Relaxed structures from a DFT study of Si on Cu's site at the 1/2⟨110⟩ 60° dislocation in Cu (Fm-3m)

They can include metastable forms and reference structures, such as a clean host or a free molecule. Learned potentials proposed many of the starting structures, and made any amorphous part.

The defect in the dipole's cell (Cu629Si), relaxed in PBEsol with the first 420 atoms held:
630
Lattice="38.3183 0 -0.6299 1.134 24.7042 0.6525 0 0 7.559" pbc="T T T"
Cu 37.302 9.267 -0.253
Cu 19.851 2.97 -0.183
Cu 34.447 11.239 -0.177
Cu 31.819 0.883 -0.057
Cu 24.316 2.868 -0.147
Cu 28.772 2.868 -0.083
Cu 25.798 4.902 -0.086
Cu 21.376 4.965 -0.121
Cu 16.905 5.121 -0.135
Cu 22.924 6.986 -0.073
Cu 27.272 6.958 -0.053
Cu 31.613 7.018 -0.056
Cu 18.603 7.118 -0.092
Cu 35.933 7.139 -0.117
Cu 33.022 9.123 -0.106
Cu 36.321 1.027 0.007
Cu 33.232 2.956 -0.027
Cu 37.722 3.107 0.033
Cu 30.205 4.933 -0.049
Cu 34.618 5.036 -0.019
Cu 1.882 7.311 0.271
Cu 34.638 21.572 0.59
Cu 36.044 23.65 0.636
Cu 2.519 1.179 0.718
Cu 0.779 5.183 0.729
Cu 37.773 19.651 0.664
Cu 39.147 21.733 0.676
Cu 3.948 3.23 0.837
Cu 36.519 17.538 0.844
Cu 7.054 1.239 0.867
Cu 38.01 13.446 0.908
Cu 16.083 1.089 0.986
Cu 11.574 1.232 0.953
Cu 8.514 3.272 1.002
Cu 5.376 5.264 1.049
Cu 36.582 11.314 0.997
Cu 35.155 15.408 1.004
Cu 22.087 2.905 1.091
Cu 26.544 2.857 1.143
Cu 17.604 3.058 1.067
Cu 13.071 3.241 1.051
Cu 19.151 5.034 1.129
Cu 14.624 5.216 1.125
Cu 9.965 5.306 1.124
Cu 38.073 7.225 1.056
Cu 35.164 9.186 1.094
Cu 33.741 13.292 1.095
Cu 29.57 0.842 1.157
Cu 34.068 0.947 1.237
Cu 31.001 2.902 1.207
Cu 23.59 4.921 1.154
Cu 28.002 4.907 1.194
Cu 32.408 4.977 1.225
Cu 20.756 7.04 1.176
Cu 25.098 6.959 1.198
Cu 29.444 6.98 1.209
Cu 33.777 7.071 1.185
Cu 16.478 7.215 1.163
Cu 8.213 7.37 1.197
Cu 12.332 7.409 1.169
Cu 30.876 9.075 1.191
Cu 13.807 9.441 1.219
Cu 9.595 9.493 1.25
Cu 32.311 11.181 1.15
Cu 35.471 3.026 1.258
Cu 36.843 5.107 1.274
Cu 5.38 9.435 1.33
Cu 6.79 11.538 1.327
Cu 15.279 11.455 1.26
Cu 11.032 11.574 1.276
Cu 8.23 13.638 1.325
Cu 12.496 13.624 1.302
Cu 9.696 15.72 1.333
Cu 6.839 17.767 1.347
Cu 3.883 19.775 1.335
Cu 2.234 23.81 1.326
Cu 4.005 7.338 1.35
Cu 2.533 11.462 1.442
Cu 3.964 13.57 1.393
Cu 1.111 15.571 1.445
Cu 5.401 15.675 1.358
Cu 2.503 17.683 1.365
Cu 11.186 17.778 1.36
Cu 8.288 19.837 1.367
Cu 12.703 19.811 1.406
Cu 5.296 21.849 1.355
Cu 9.753 21.882 1.421
Cu 6.732 23.905 1.412
Cu 1.119 9.351 1.524
Cu 14.21 21.822 1.469
Cu 15.713 23.815 1.548
Cu 11.227 23.913 1.505
Cu 0.26 1.11 1.93
Cu 35.528 19.575 1.856
Cu 36.899 21.653 1.904
Cu 33.785 23.576 1.852
Cu 38.3 23.733 1.927
Cu 1.669 3.186 1.986
Cu 38.663 17.619 2.031
Cu 4.785 1.219 2.052
Cu 9.318 1.248 2.18
Cu 13.827 1.177 2.232
Cu 6.231 3.251 2.2
Cu 3.078 5.236 2.17
Cu 38.716 11.397 2.162
Cu 37.29 15.494 2.156
Cu 34.39 17.446 2.242
Cu 19.851 2.97 2.336
Cu 15.343 3.156 2.32
Cu 10.794 3.279 2.294
Cu 37.302 9.267 2.267
Cu 34.447 11.239 2.343
Cu 35.876 13.363 2.262
Cu 24.316 2.868 2.373
Cu 28.772 2.868 2.437
Cu 25.798 4.902 2.434
Cu 21.376 4.965 2.399
Cu 16.905 5.121 2.384
Cu 7.662 5.286 2.365
Cu 12.299 5.29 2.387
Cu 22.924 6.986 2.447
Cu 18.603 7.118 2.427
Cu 35.933 7.139 2.403
Cu 14.389 7.326 2.424
Cu 10.282 7.41 2.438
Cu 33.022 9.123 2.414
Cu 31.819 0.883 2.463
Cu 36.321 1.027 2.526
Cu 33.232 2.956 2.492
Cu 30.205 4.933 2.47
Cu 34.618 5.036 2.501
Cu 27.272 6.958 2.466
Cu 31.613 7.018 2.463
Cu 6.117 7.343 2.503
Cu 15.915 9.339 2.473
Cu 7.49 9.461 2.54
Cu 11.7 9.499 2.49
Cu 13.156 11.537 2.525
Cu 37.722 3.107 2.552
Cu 4.665 11.505 2.634
Cu 8.911 11.566 2.556
Cu 6.098 13.609 2.611
Cu 10.362 13.648 2.569
Cu 7.548 15.706 2.6
Cu 11.843 15.705 2.593
Cu 4.669 17.732 2.61
Cu 13.359 17.744 2.632
Cu 9.011 17.784 2.611
Cu 1.675 19.72 2.579
Cu 6.086 19.815 2.609
Cu 10.493 19.836 2.647
Cu 3.066 21.799 2.589
Cu 7.524 21.876 2.647
Cu 4.482 23.87 2.623
Cu 3.256 9.406 2.669
Cu 1.828 13.517 2.715
Cu 3.254 15.63 2.651
Cu 11.98 21.866 2.709
Cu 8.982 23.918 2.724
Cu 1.882 7.311 2.79
Cu 13.468 23.881 2.791
Cu 34.638 21.572 3.11
Cu 2.519 1.179 3.238
Cu 0.779 5.183 3.249
Cu 37.773 19.651 3.183
Cu 39.147 21.733 3.195
Cu 36.044 23.65 3.156
Cu 7.054 1.239 3.387
Cu 3.948 3.23 3.357
Cu 38.01 13.446 3.427
Cu 36.519 17.538 3.364
Cu 16.083 1.089 3.505
Cu 11.574 1.232 3.472
Cu 8.514 3.272 3.521
Cu 36.582 11.314 3.517
Cu 35.155 15.408 3.524
Cu 22.087 2.905 3.61
Cu 17.604 3.058 3.587
Cu 13.071 3.241 3.571
Cu 19.151 5.034 3.649
Cu 14.624 5.216 3.644
Cu 5.376 5.264 3.569
Cu 9.965 5.306 3.644
Cu 38.073 7.225 3.576
Cu 35.164 9.186 3.614
Cu 33.741 13.292 3.615
Cu 29.57 0.842 3.676
Cu 26.544 2.857 3.662
Cu 31.001 2.902 3.727
Cu 23.59 4.921 3.674
Cu 28.002 4.907 3.713
Cu 32.408 4.977 3.744
Cu 20.756 7.04 3.696
Cu 25.098 6.959 3.718
Cu 29.444 6.98 3.729
Cu 33.777 7.071 3.705
Cu 16.478 7.215 3.683
Cu 8.213 7.37 3.717
Cu 12.332 7.409 3.689
Cu 30.876 9.075 3.711
Cu 13.807 9.441 3.739
Cu 32.311 11.181 3.669
Cu 34.068 0.947 3.757
Cu 35.471 3.026 3.777
Cu 36.843 5.107 3.793
Cu 5.38 9.435 3.849
Cu 9.595 9.493 3.769
Cu 6.79 11.538 3.847
Cu 15.279 11.455 3.779
Cu 11.032 11.574 3.796
Cu 8.23 13.638 3.844
Cu 12.496 13.624 3.822
Cu 2.234 23.81 3.846
Cu 4.005 7.338 3.87
Cu 3.964 13.57 3.913
Cu 5.401 15.675 3.878
Cu 9.696 15.72 3.853
Cu 2.503 17.683 3.885
Cu 6.839 17.767 3.866
Cu 11.186 17.778 3.88
Cu 3.883 19.775 3.854
Cu 8.288 19.837 3.887
Cu 12.703 19.811 3.925
Cu 5.296 21.849 3.875
Cu 9.753 21.882 3.941
Cu 6.732 23.905 3.932
Cu 1.119 9.351 4.043
Cu 2.533 11.462 3.961
Cu 1.111 15.571 3.965
Cu 14.21 21.822 3.989
Cu 11.227 23.913 4.024
Cu 15.713 23.815 4.068
Cu 0.26 1.11 4.449
Cu 35.528 19.575 4.376
Cu 36.899 21.653 4.424
Cu 33.785 23.576 4.372
Cu 38.3 23.733 4.447
Cu 1.669 3.186 4.505
Cu 38.663 17.619 4.55
Cu 4.785 1.219 4.571
Cu 9.318 1.248 4.7
Cu 6.231 3.251 4.719
Cu 3.078 5.236 4.69
Cu 38.716 11.397 4.681
Cu 37.29 15.494 4.676
Cu 13.827 1.177 4.751
Cu 15.343 3.156 4.84
Cu 10.794 3.279 4.814
Cu 37.302 9.267 4.786
Cu 35.876 13.363 4.781
Cu 34.39 17.446 4.762
Cu 24.316 2.868 4.892
Cu 19.851 2.97 4.856
Cu 21.376 4.965 4.919
Cu 16.905 5.121 4.904
Cu 7.662 5.286 4.885
Cu 12.299 5.29 4.907
Cu 18.603 7.118 4.947
Cu 35.933 7.139 4.922
Cu 14.389 7.326 4.943
Cu 33.022 9.123 4.934
Cu 34.447 11.239 4.862
Cu 31.819 0.883 4.982
Cu 36.321 1.027 5.046
Cu 28.772 2.868 4.956
Cu 33.232 2.956 5.012
Cu 25.798 4.902 4.953
Cu 30.205 4.933 4.99
Cu 34.618 5.036 5.02
Cu 22.924 6.986 4.966
Cu 27.272 6.958 4.986
Cu 31.613 7.018 4.983
Cu 6.117 7.343 5.022
Cu 10.282 7.41 4.958
Cu 15.915 9.339 4.992
Cu 11.7 9.499 5.01
Cu 13.156 11.537 5.045
Cu 37.722 3.107 5.072
Cu 7.49 9.461 5.06
Cu 8.911 11.566 5.076
Cu 6.098 13.609 5.131
Cu 10.362 13.648 5.089
Cu 7.548 15.706 5.12
Cu 11.843 15.705 5.113
Cu 4.669 17.732 5.129
Cu 9.011 17.784 5.13
Cu 1.675 19.72 5.099
Cu 6.086 19.815 5.129
Cu 3.066 21.799 5.109
Cu 4.482 23.87 5.142
Cu 3.256 9.406 5.188
Cu 4.665 11.505 5.153
Cu 1.828 13.517 5.234
Cu 3.254 15.63 5.17
Cu 13.359 17.744 5.151
Cu 10.493 19.836 5.167
Cu 7.524 21.876 5.167
Cu 11.98 21.866 5.229
Cu 8.982 23.918 5.244
Cu 1.882 7.311 5.31
Cu 13.468 23.881 5.311
Cu 34.638 21.571 5.63
Cu 37.773 19.651 5.703
Cu 39.147 21.733 5.715
Cu 36.044 23.65 5.675
Cu 2.519 1.179 5.758
Cu 0.779 5.183 5.768
Cu 7.054 1.239 5.907
Cu 3.948 3.23 5.877
Cu 38.01 13.446 5.947
Cu 36.519 17.538 5.883
Cu 16.083 1.089 6.025
Cu 11.574 1.232 5.992
Cu 8.514 3.272 6.041
Cu 36.582 11.314 6.036
Cu 35.155 15.408 6.043
Cu 22.087 2.905 6.13
Cu 17.604 3.058 6.107
Cu 13.071 3.241 6.09
Cu 5.376 5.264 6.088
Cu 38.073 7.225 6.096
Cu 35.164 9.186 6.133
Cu 33.741 13.292 6.134
Cu 29.57 0.842 6.196
Cu 26.544 2.857 6.182
Cu 31.001 2.902 6.247
Cu 23.59 4.921 6.194
Cu 28.002 4.907 6.233
Cu 19.151 5.034 6.168
Cu 14.624 5.216 6.164
Cu 9.965 5.306 6.164
Cu 20.756 7.04 6.215
Cu 25.098 6.959 6.237
Cu 29.444 6.98 6.249
Cu 33.777 7.071 6.224
Cu 16.478 7.215 6.202
Cu 8.213 7.37 6.236
Cu 12.332 7.409 6.209
Cu 30.876 9.075 6.231
Cu 32.311 11.181 6.189
Cu 34.068 0.947 6.277
Cu 35.471 3.026 6.297
Cu 32.408 4.977 6.264
Cu 36.843 5.107 6.313
Cu 13.807 9.441 6.258
Cu 9.595 9.493 6.289
Cu 15.279 11.455 6.299
Cu 11.032 11.574 6.316
Cu 12.496 13.624 6.342
Cu 4.005 7.338 6.389
Cu 5.38 9.435 6.369
Cu 6.79 11.538 6.367
Cu 3.964 13.57 6.433
Cu 8.23 13.638 6.364
Cu 5.401 15.675 6.397
Cu 9.696 15.72 6.373
Cu 2.503 17.683 6.404
Cu 6.839 17.767 6.386
Cu 11.186 17.778 6.4
Cu 3.883 19.775 6.374
Cu 8.288 19.837 6.406
Cu 12.703 19.811 6.445
Cu 5.296 21.849 6.395
Cu 2.234 23.81 6.365
Cu 2.533 11.462 6.481
Cu 1.111 15.571 6.484
Cu 14.21 21.822 6.509
Cu 9.753 21.882 6.461
Cu 6.732 23.905 6.452
Cu 11.227 23.913 6.544
Cu 1.119 9.351 6.563
Cu 15.713 23.815 6.588
Cu 35.528 19.575 6.895
Cu 36.899 21.653 6.944
Cu 33.785 23.576 6.892
Cu 0.26 1.11 6.969
Cu 1.669 3.186 7.025
Cu 38.3 23.733 6.966
Cu 4.785 1.219 7.091
Cu 38.663 17.619 7.07
Cu 9.318 1.248 7.22
Cu 6.231 3.251 7.239
Cu 3.078 5.236 7.209
Cu 38.716 11.397 7.201
Cu 37.29 15.494 7.196
Cu 13.827 1.177 7.271
Cu 10.794 3.279 7.334
Cu 35.876 13.363 7.301
Cu 34.39 17.446 7.281
Cu 15.343 3.156 7.359
Cu 7.662 5.286 7.405
Cu 12.299 5.29 7.426
Cu 6.117 7.343 7.542
Cu 14.389 7.326 7.463
Cu 10.282 7.41 7.478
Cu 15.915 9.339 7.512
Cu 11.7 9.499 7.53
Cu 7.49 9.461 7.58
Cu 13.156 11.537 7.565
Cu 8.911 11.566 7.595
Cu 10.362 13.648 7.61
Cu 7.548 15.706 7.64
Cu 11.843 15.705 7.633
Cu 4.669 17.732 7.649
Cu 1.675 19.72 7.619
Cu 6.086 19.815 7.648
Cu 3.066 21.799 7.628
Cu 3.256 9.406 7.708
Cu 4.665 11.505 7.673
Cu 6.098 13.609 7.651
Cu 3.254 15.63 7.69
Cu 13.359 17.744 7.671
Cu 9.011 17.784 7.651
Cu 10.493 19.836 7.686
Cu 7.524 21.876 7.688
Cu 11.98 21.866 7.75
Cu 4.482 23.87 7.662
Cu 1.828 13.517 7.754
Cu 8.982 23.918 7.763
Cu 13.468 23.881 7.83
Cu 18.339 0.992 -0.262
Cu 22.832 0.848 -0.229
Cu 27.319 0.824 -0.157
Cu 30.176 11.14 -0.064
Cu 31.608 13.244 -0.092
Cu 24.434 9.027 -0.038
Cu 28.729 9.041 -0.048
Cu 20.152 9.137 -0.045
Cu 25.912 11.091 -0.017
Cu 21.646 11.162 -0.005
Cu 23.117 13.192 0.027
Cu 27.361 13.18 -0.006
Cu 28.781 15.289 0.006
Cu 30.152 17.4 0.035
Cu 24.569 15.239 0.057
Cu 20.352 15.377 0.083
Cu 21.882 17.394 0.122
Cu 25.954 17.352 0.104
Cu 24.032 19.415 0.161
Cu 28.657 19.462 0.202
Cu 20.962 21.566 0.241
Cu 25.513 21.453 0.267
Cu 22.478 23.544 0.33
Cu 33.24 19.514 0.436
Cu 30.082 21.496 0.38
Cu 26.986 23.492 0.386
Cu 31.523 23.529 0.525
Cu 20.59 0.904 1.013
Cu 25.073 0.823 1.059
Cu 26.583 9.022 1.221
Cu 22.289 9.068 1.22
Cu 18.028 9.23 1.212
Cu 23.779 11.106 1.25
Cu 28.044 11.109 1.226
Cu 29.481 13.211 1.219
Cu 30.892 15.312 1.211
Cu 32.266 17.403 1.167
Cu 19.519 11.246 1.256
Cu 25.241 13.168 1.273
Cu 20.991 13.26 1.296
Cu 16.752 13.47 1.3
Cu 22.454 15.267 1.343
Cu 26.673 15.258 1.297
Cu 18.241 15.486 1.344
Cu 13.987 15.659 1.338
Cu 28.04 17.382 1.347
Cu 23.916 17.309 1.39
Cu 19.795 17.5 1.388
Cu 15.525 17.684 1.383
Cu 26.369 19.441 1.44
Cu 21.687 19.505 1.433
Cu 17.146 19.687 1.429
Cu 30.939 19.482 1.532
Cu 23.239 21.474 1.507
Cu 18.698 21.661 1.491
Cu 27.8 21.476 1.568
Cu 24.729 23.498 1.61
Cu 20.22 23.63 1.574
Cu 32.363 21.517 1.75
Cu 29.253 23.507 1.707
Cu 22.832 0.846 2.29
Cu 18.339 0.992 2.258
Cu 27.319 0.823 2.363
Cu 31.608 13.244 2.428
Cu 33.02 15.344 2.381
Cu 24.434 9.029 2.482
Cu 28.73 9.04 2.472
Cu 20.152 9.137 2.475
Cu 25.911 11.093 2.502
Cu 30.176 11.14 2.455
Cu 21.645 11.16 2.515
Cu 17.398 11.351 2.517
Cu 23.118 13.183 2.548
Cu 27.36 13.182 2.513
Cu 28.777 15.29 2.524
Cu 18.872 13.364 2.558
Cu 14.627 13.562 2.56
Cu 24.571 15.231 2.581
Cu 20.347 15.378 2.602
Cu 16.121 15.584 2.603
Cu 25.97 17.341 2.634
Cu 21.864 17.389 2.65
Cu 30.145 17.4 2.554
Cu 17.677 17.602 2.65
Cu 24.033 19.433 2.687
Cu 28.658 19.461 2.72
Cu 19.397 19.597 2.692
Cu 14.919 19.761 2.68
Cu 16.448 21.751 2.742
Cu 25.515 21.458 2.788
Cu 20.962 21.563 2.757
Cu 17.964 23.726 2.821
Cu 30.081 21.496 2.899
Cu 22.478 23.539 2.851
Cu 26.986 23.493 2.906
Cu 33.24 19.514 2.956
Cu 31.523 23.529 3.045
Cu 20.589 0.905 3.532
Cu 25.073 0.822 3.579
Cu 26.582 9.022 3.74
Cu 22.289 9.068 3.739
Cu 18.028 9.23 3.732
Cu 28.043 11.108 3.744
Cu 29.481 13.211 3.738
Cu 30.892 15.311 3.729
Cu 32.265 17.403 3.684
Cu 23.778 11.105 3.773
Cu 19.518 11.246 3.776
Cu 25.241 13.163 3.796
Cu 20.99 13.261 3.815
Cu 16.752 13.471 3.819
Cu 22.454 15.269 3.843
Cu 26.673 15.257 3.82
Cu 18.241 15.487 3.865
Cu 13.987 15.659 3.858
Cu 23.915 17.31 3.898
Cu 28.041 17.382 3.876
Cu 19.796 17.502 3.917
Cu 15.525 17.684 3.902
Cu 21.683 19.506 3.948
Cu 17.147 19.687 3.949
Cu 26.37 19.442 3.951
Cu 23.241 21.47 4.033
Cu 18.698 21.66 4.011
Cu 30.94 19.482 4.052
Cu 27.798 21.476 4.087
Cu 24.728 23.498 4.131
Cu 20.22 23.63 4.093
Cu 29.253 23.507 4.227
Cu 32.364 21.517 4.269
Cu 22.832 0.848 4.81
Cu 18.339 0.992 4.777
Cu 27.318 0.823 4.883
Cu 31.608 13.244 4.948
Cu 33.019 15.345 4.902
Cu 24.434 9.027 5.002
Cu 28.73 9.04 4.991
Cu 20.152 9.137 4.995
Cu 25.912 11.09 5.023
Cu 30.176 11.14 4.975
Cu 21.645 11.162 5.035
Cu 17.398 11.351 5.036
Cu 27.361 13.18 5.031
Cu 28.781 15.288 5.042
Cu 23.116 13.19 5.069
Cu 18.872 13.365 5.078
Cu 14.627 13.561 5.08
Cu 24.571 15.231 5.101
Cu 20.353 15.379 5.121
Cu 16.12 15.583 5.122
Cu 30.152 17.4 5.072
Cu 21.883 17.4 5.179
Cu 25.953 17.352 5.165
Cu 17.672 17.601 5.169
Cu 24.032 19.407 5.218
Cu 28.659 19.463 5.239
Cu 19.397 19.598 5.211
Cu 14.919 19.761 5.2
Cu 25.509 21.452 5.307
Cu 20.962 21.567 5.275
Cu 16.448 21.751 5.262
Cu 17.964 23.726 5.341
Cu 30.083 21.496 5.418
Cu 22.478 23.544 5.37
Cu 26.983 23.491 5.425
Cu 33.24 19.514 5.476
Cu 31.524 23.53 5.564
Cu 25.074 0.824 6.098
Cu 20.589 0.906 6.052
Cu 30.892 15.312 6.25
Cu 32.265 17.403 6.206
Cu 26.582 9.021 6.261
Cu 22.288 9.067 6.259
Cu 18.028 9.23 6.251
Cu 23.778 11.104 6.291
Cu 28.044 11.108 6.265
Cu 19.519 11.248 6.296
Cu 25.241 13.161 6.315
Cu 29.481 13.211 6.258
Cu 20.993 13.268 6.336
Cu 16.752 13.47 6.339
Cu 26.686 15.25 6.335
Cu 22.462 15.288 6.374
Cu 18.241 15.485 6.384
Cu 13.987 15.659 6.377
Si 23.915 17.304 6.423
Cu 28.05 17.382 6.39
Cu 19.789 17.499 6.433
Cu 15.523 17.684 6.422
Cu 21.665 19.524 6.472
Cu 26.392 19.458 6.475
Cu 17.147 19.687 6.468
Cu 23.24 21.477 6.549
Cu 18.698 21.661 6.531
Cu 30.938 19.482 6.572
Cu 27.806 21.483 6.607
Cu 24.73 23.5 6.65
Cu 20.22 23.63 6.613
Cu 29.255 23.509 6.747
Cu 32.363 21.517 6.789
Cu 33.019 15.344 7.421
Cu 17.398 11.351 7.556
Cu 18.872 13.364 7.598
Cu 14.627 13.561 7.6
Cu 16.12 15.584 7.642
Cu 17.671 17.601 7.689
Cu 19.396 19.598 7.732
Cu 14.918 19.76 7.719
Cu 16.448 21.751 7.782
Cu 17.964 23.727 7.861
